SrHgAsBr (Pmm2)

SrHgAsBr was derived from SrCdAsI (Pmm2; itself a randomly generated crystal) by replacing I by Br, then replacing Cd by Hg.

Method
PBEsol: plane-wave DFT (VASP), gave the structure
PET-MAD-S 1.6: machine-learned potential, relaxed for itself
LDA: plane-wave DFT (Quantum ESPRESSO), relaxed for itself

Computing times, on virtual CPUs of a shared server
Method | k-points | One run
PBEsol (VASP) | 7×5×7 | not given
LDA (Quantum ESPRESSO) | 7×5×7 | 3.1 min on 1 CPU
PET-MAD-S 1.6 | n/a | under 1 s on 1 CPU
One run is the wall time to compute the 4-atom cell from scratch, at fixed geometry with those k-points, plus any analysis of its bands, orbitals and charges, which differs between methods.

The formation energy's elemental references include the Br2 molecule.

Properties
Property | PBEsol | PET-MAD-S 1.6 | LDA
Formation energy (eV/atom) | −0.920 | −1.090 | −1.007
Volume per atom (Å³) | 29.31 | 31.38 | 25.75
Bulk modulus (GPa) | n/a | 20 | n/a
Shear modulus (GPa) | n/a | 8 | n/a
Debye temperature from elasticity (K) | n/a | 126 | n/a
Highest TO phonon at Γ (cm⁻¹) | 216 | 231 | n/a

It has no band gap in PBEsol. Local-orbital PBE in the program CP2K disagrees on the band gap, giving 0.34 eV. Local-orbital WC in the program SIESTA has no result, as it relaxes the crystal to another structure. mBJ in the program VASP has no result, as it failed a test of convergence.

Stability
At 0 K, PBEsol in the program Quantum ESPRESSO finds no imaginary vibration at the zone centre, though PET-MAD-S 1.6 finds it unstable, with imaginary vibration in a supercell of 64 atoms (down to 51i cm⁻¹).

Structure
The crystal is orthorhombic (Pmm2). Its primitive cell in POSCAR format:
SrHgAsBr
1.0
4.6777 0 0
0 5.8993 0
0 0 4.249
As Sr Hg Br
1 1 1 1
Direct
0 0.5 0.5089
0 0 0.7534
0.5 0.5 0.7552
0.5 0 0.2187